Relaxed point defects in OsB (P-6m2)

Each is one defect in a periodic cell, named by the atoms that it adds and removes. Nearby atoms may have rearranged, and its site needn't be the most stable one. Unless it was free, the lattice is the bulk crystal's, which may come from another functional.

One interstitial H atom (B16HOs16), relaxed in r2SCAN with the lattice free:
33
Lattice="-4.3484 2.5105 5.7219 4.3485 -2.5106 5.7221 7.2471 2.51 0.0001" pbc="T T T"
B 2.869 1.668 1.429
B 5.791 1.677 1.417
Os 2.868 0.007 2.864
Os 5.777 0.015 2.862
Os 4.367 2.5 2.864
Os 7.224 2.52 2.862
B 4.323 -0.804 4.3
B -2.896 1.707 4.308
B -0.041 1.679 4.3
B 2.872 1.655 4.308
B 5.789 1.678 4.304
B 8.663 1.688 4.301
Os 4.323 -2.492 5.717
Os -0.026 0.017 5.732
Os 2.871 0.013 5.726
Os 5.77 0.014 5.732
Os 8.665 0.018 5.732
Os -1.475 2.528 5.726
Os 1.421 2.523 5.717
Os 4.323 2.525 5.72
B 4.305 -0.832 7.145
B -0.026 1.709 7.144
B 2.871 1.693 7.148
B 5.748 1.702 7.147
B 4.317 4.198 7.148
B 1.439 -0.809 7.151
Os 2.878 0.023 8.586
Os 5.726 -0.01 8.586
Os -0.027 0.067 8.586
Os 4.308 2.534 8.586
H 7.222 0.851 8.86
B 2.869 1.695 10.023
B 5.736 1.709 10.033
